Relaxed surfaces of TiTa2C3 (P-3m1)

Miller indices refer to the conventional cell with roughly a = 3.1 Å, c = 7.6 Å. A slab's termination, or an adsorbate's site, needn't be the most stable one. Unless it was free, the lattice is the bulk crystal's, which may come from another functional.

A (01-12) slab (12 C, 8 Ta and 4 Ti atoms), relaxed in RPBE:
24
Lattice="3.1536 0 0 0 9.4378 0 0 0 21.6192" pbc="T T F"
C 0 3.133 7.397
C 0 6.3 7.442
C 0 9.427 7.449
Ta 1.577 1.534 7.597
Ta 1.577 4.726 7.583
Ti 1.577 7.878 7.601
C 1.577 4.716 9.648
C 1.577 1.549 9.669
Ta 0 6.33 9.739
C 1.577 7.897 9.663
Ti 0 9.424 9.75
Ta 0 3.123 9.753
Ti 1.577 1.594 11.869
Ta 1.577 4.688 11.88
Ta 1.577 7.895 11.866
C 0 0.032 11.95
C 0 3.122 11.956
C 0 6.303 11.972
Ta 0 0.046 14.022
Ti 0 3.141 14.019
Ta 0 6.292 14.036
C 1.577 1.592 14.171
C 1.577 4.718 14.178
C 1.577 7.886 14.222

A (01-12) slab with H added as an adsorbate (24 C, 1 H, 16 Ta and 8 Ti atoms), relaxed in RPBE with the first 24 atoms held:
49
Lattice="6.3073 0 0 0 9.4378 0 0 0 21.6192" pbc="T T F"
C 0 3.133 6.147
C 3.154 3.133 6.147
C 0 6.3 6.192
C 3.154 6.3 6.192
C 0 9.427 6.199
C 3.154 9.427 6.199
Ta 1.577 1.534 6.347
Ta 4.73 1.534 6.347
Ta 1.577 4.726 6.333
Ta 4.73 4.726 6.333
Ti 1.577 7.878 6.351
Ti 4.73 7.878 6.351
C 1.577 1.549 8.419
C 4.73 1.549 8.419
C 1.577 4.716 8.398
C 4.73 4.716 8.398
C 1.577 7.897 8.413
C 4.73 7.897 8.413
Ta 0 3.123 8.503
Ta 3.154 3.123 8.503
Ta 0 6.33 8.489
Ta 3.154 6.33 8.489
Ti 0 9.424 8.5
Ti 3.154 9.424 8.5
Ti 1.577 1.595 10.61
Ti 4.73 1.593 10.601
Ta 1.577 4.672 10.628
Ta 4.73 4.691 10.626
Ta 1.577 7.895 10.608
Ta 4.73 7.899 10.61
C 0.001 0.03 10.693
C 3.152 0.03 10.693
C 3.156 3.119 10.7
C 6.305 3.119 10.7
C 0.002 6.304 10.718
C 3.152 6.304 10.718
Ti 3.2 3.105 12.742
Ti 6.261 3.105 12.742
Ta 0.005 0.047 12.761
Ta 3.148 0.047 12.761
Ta 3.178 6.34 12.772
Ta 6.283 6.34 12.772
C 1.577 1.593 12.915
C 4.73 1.601 12.912
C 4.73 4.732 12.932
C 1.577 4.757 13.021
C 1.577 7.897 12.967
C 4.73 7.9 12.989
H 1.577 4.166 13.982

A (01-12) slab with H added as an adsorbate (24 C, 1 H, 16 Ta and 8 Ti atoms), relaxed in RPBE with the first 24 atoms held:
49
Lattice="6.3073 0 0 0 9.4378 0 0 0 21.6192" pbc="T T F"
C 0 3.133 6.147
C 3.154 3.133 6.147
C 0 6.3 6.192
C 3.154 6.3 6.192
C 0 9.427 6.199
C 3.154 9.427 6.199
Ta 1.577 1.534 6.347
Ta 4.73 1.534 6.347
Ta 1.577 4.726 6.333
Ta 4.73 4.726 6.333
Ti 1.577 7.878 6.351
Ti 4.73 7.878 6.351
C 1.577 1.549 8.419
C 4.73 1.549 8.419
C 1.577 4.716 8.398
C 4.73 4.716 8.398
C 1.577 7.897 8.413
C 4.73 7.897 8.413
Ta 0 3.123 8.503
Ta 3.154 3.123 8.503
Ta 0 6.33 8.489
Ta 3.154 6.33 8.489
Ti 0 9.424 8.5
Ti 3.154 9.424 8.5
Ti 1.567 1.593 10.615
Ti 4.741 1.593 10.615
Ta 1.549 4.72 10.645
Ta 4.758 4.72 10.645
Ta 1.55 7.863 10.63
Ta 4.757 7.863 10.63
C 0 0.029 10.699
C 3.154 0.023 10.693
C 0 3.121 10.709
C 3.154 3.128 10.695
C 0 6.301 10.711
C 3.154 6.3 10.732
Ta 0 0.048 12.774
Ta 3.154 0.042 12.755
Ti 0 3.13 12.776
Ti 3.154 3.138 12.753
Ta 3.154 6.288 12.805
C 1.577 1.59 12.908
C 4.731 1.59 12.908
C 1.587 4.705 12.92
C 4.72 4.705 12.92
Ta 0 6.285 12.981
C 1.586 7.892 12.955
C 4.721 7.892 12.955
H 0 6.312 14.808

A (01-12) slab with N added as an adsorbate (24 C, 1 N, 16 Ta and 8 Ti atoms), relaxed in RPBE with the first 24 atoms held:
49
Lattice="6.3073 0 0 0 9.4378 0 0 0 21.6192" pbc="T T F"
C 0 3.133 6.147
C 3.154 3.133 6.147
C 0 6.3 6.192
C 3.154 6.3 6.192
C 0 9.427 6.199
C 3.154 9.427 6.199
Ta 1.577 1.534 6.347
Ta 4.73 1.534 6.347
Ta 1.577 4.726 6.333
Ta 4.73 4.726 6.333
Ti 1.577 7.878 6.351
Ti 4.73 7.878 6.351
C 1.577 1.549 8.419
C 4.73 1.549 8.419
C 1.577 4.716 8.398
C 4.73 4.716 8.398
C 1.577 7.897 8.413
C 4.73 7.897 8.413
Ta 0 3.123 8.503
Ta 3.154 3.123 8.503
Ta 0 6.33 8.489
Ta 3.154 6.33 8.489
Ti 0 9.424 8.5
Ti 3.154 9.424 8.5
Ti 1.577 1.594 10.608
Ti 4.73 1.597 10.596
Ta 4.73 4.715 10.634
Ta 1.577 7.865 10.631
Ta 4.73 7.887 10.612
C 0.002 0.028 10.685
C 3.152 0.028 10.685
C 0.001 3.125 10.701
C 3.152 3.125 10.701
Ta 1.577 4.714 10.657
C 3.163 6.305 10.717
C 6.298 6.305 10.717
Ti 3.199 3.073 12.744
Ti 6.262 3.073 12.744
Ta 0.008 0.04 12.753
Ta 3.146 0.04 12.753
Ta 3.184 6.308 12.842
Ta 6.277 6.308 12.842
C 1.577 1.573 12.9
C 4.73 1.577 12.924
C 4.73 4.708 12.939
C 1.577 7.938 12.907
C 4.73 7.863 12.964
C 1.577 4.619 13.06
N 1.577 5.498 14.09

A (01-12) slab with N added as an adsorbate (24 C, 1 N, 16 Ta and 8 Ti atoms), relaxed in RPBE with the first 24 atoms held:
49
Lattice="6.3073 0 0 0 9.4378 0 0 0 21.6192" pbc="T T F"
C 0 3.133 6.147
C 3.154 3.133 6.147
C 0 6.3 6.192
C 3.154 6.3 6.192
C 0 9.427 6.199
C 3.154 9.427 6.199
Ta 1.577 1.534 6.347
Ta 4.73 1.534 6.347
Ta 1.577 4.726 6.333
Ta 4.73 4.726 6.333
Ti 1.577 7.878 6.351
Ti 4.73 7.878 6.351
C 1.577 1.549 8.419
C 4.73 1.549 8.419
C 1.577 4.716 8.398
C 4.73 4.716 8.398
C 1.577 7.897 8.413
C 4.73 7.897 8.413
Ta 0 3.123 8.503
Ta 3.154 3.123 8.503
Ta 0 6.33 8.489
Ta 3.154 6.33 8.489
Ti 0 9.424 8.5
Ti 3.154 9.424 8.5
Ti 1.568 1.597 10.613
Ti 4.74 1.608 10.617
Ta 1.558 4.698 10.58
Ta 1.563 7.882 10.609
Ta 4.733 7.881 10.617
C 3.148 0.029 10.693
C 6.305 0.031 10.695
C 0.005 3.121 10.711
C 3.15 3.126 10.696
Ta 4.748 4.698 10.673
C 3.147 6.3 10.708
C 6.305 6.313 10.726
Ta 3.141 0.041 12.761
Ta 6.306 0.045 12.771
Ti 3.201 3.11 12.757
Ti 6.292 3.088 12.831
Ta 3.183 6.305 12.778
Ta 6.296 6.357 12.849
C 1.575 1.59 12.921
C 4.732 1.589 12.921
C 4.641 4.718 12.852
C 1.57 7.899 12.982
C 4.735 7.888 12.964
C 1.663 4.73 13.319
N 0.595 4.697 14.098
